Relaxed point defects in HfTi2N4 (Cmcm)

Each is one defect in a periodic cell, named by the atoms that it adds and removes. Nearby atoms may have rearranged, and its site needn't be the most stable one. Unless it was free, the lattice is the bulk crystal's, which may come from another functional.

One interstitial As atom (AsHf10N40Ti20), relaxed in r2SCAN with the lattice free:
71
Lattice="7.4437 -4.9095 0 14.8874 0 0 0 0 10.0726" pbc="T T T"
N 7.436 -4.9 0.076
N 10.423 -4.876 0.138
N 13.411 -4.9 0.076
Ti 4.435 -1.292 0.741
Ti 16.411 -1.292 0.741
Ti 7.406 -1.246 0.737
Ti 13.44 -1.246 0.737
Ti 10.423 -1.235 0.786
N 5.94 -2.676 1.202
N 8.928 -2.663 1.228
N 11.918 -2.663 1.228
N 14.906 -2.676 1.202
N 17.867 -2.667 1.201
Hf 10.423 -3.865 2.521
Hf 7.418 -3.762 2.521
Hf 13.428 -3.762 2.521
Hf 16.37 -3.701 2.521
Hf 19.364 -3.701 2.521
N 1.457 -0.443 2.521
N 4.502 -0.443 2.521
N 7.481 -0.401 2.521
N 10.423 -0.399 2.521
N 13.366 -0.401 2.521
N 5.94 -2.676 3.84
N 8.928 -2.663 3.814
N 11.918 -2.663 3.814
N 14.906 -2.676 3.84
N 17.867 -2.667 3.842
Ti 4.435 -1.292 4.302
Ti 16.411 -1.292 4.301
Ti 7.406 -1.246 4.305
Ti 10.423 -1.235 4.256
Ti 13.44 -1.246 4.305
N 10.423 -4.876 4.904
N 7.436 -4.9 4.966
N 13.411 -4.9 4.966
N 8.947 -0.047 5.072
N 11.899 -0.047 5.072
Ti 8.757 -3.61 5.457
Ti 12.09 -3.61 5.457
Ti 17.867 -3.71 5.682
Ti 5.897 -3.617 5.715
Ti 14.949 -3.617 5.715
N 4.487 -2.272 6.222
N 7.439 -2.251 6.214
N 13.408 -2.251 6.214
N 16.359 -2.272 6.222
N 10.423 -2.293 6.263
N 9.024 -4.564 7.557
N 11.823 -4.564 7.557
N 14.823 -4.516 7.557
N 17.867 -4.469 7.557
N 20.911 -4.516 7.557
As 10.423 -3.531 7.557
Hf 2.98 -1.477 7.557
Hf 5.95 -1.236 7.557
Hf 14.896 -1.236 7.557
Hf 8.861 -1.025 7.557
Hf 11.986 -1.025 7.557
N 4.487 -2.272 8.893
N 7.439 -2.251 8.9
N 10.423 -2.293 8.852
N 13.408 -2.251 8.9
N 16.359 -2.272 8.893
Ti 17.867 -3.71 9.432
Ti 5.897 -3.617 9.4
Ti 14.949 -3.617 9.4
Ti 8.757 -3.61 9.658
Ti 12.09 -3.61 9.658
N 8.947 -0.047 10.043
N 11.899 -0.047 10.043
